Relaxed structures: AuAl2 with Pd on 1 of 7 Au sites and Pb on 4 of 14 Al sites

The cell and atoms relaxed within their starting symmetry. The learned potential PET-MAD chose the sites of any additives.

The crystal (Al10Au6Pb4Pd), relaxed in r2SCAN:
21
Lattice="7.7372 -0.0141 0.0151 -1.3035 7.5666 -0.0208 -1.2722 -1.5284 7.4384" pbc="T T T"
Al 6.593 2.364 0.302
Pb 3.756 7.23 0.818
Au 3.64 2.081 0.856
Al 2.508 4.399 1.278
Al 1.39 1.51 1.911
Au 0.192 3.747 2.123
Pb -1.297 6.249 2.381
Pb 5.101 3.334 2.898
Pd 3.673 5.906 3.226
Al 3.849 0.525 3.67
Al 1.293 5.384 3.953
Au 1.379 0.305 4.318
Al 0.01 2.51 4.492
Al 6.518 -0.212 5.037
Au 5.224 1.933 5.475
Pb 3.865 4.53 5.612
Al 2.546 1.759 6.083
Au 1.046 4.018 6.26
Al 1.325 -1.082 6.501
Al -1.253 3.566 7.189
Au -1.014 -1.341 7.383
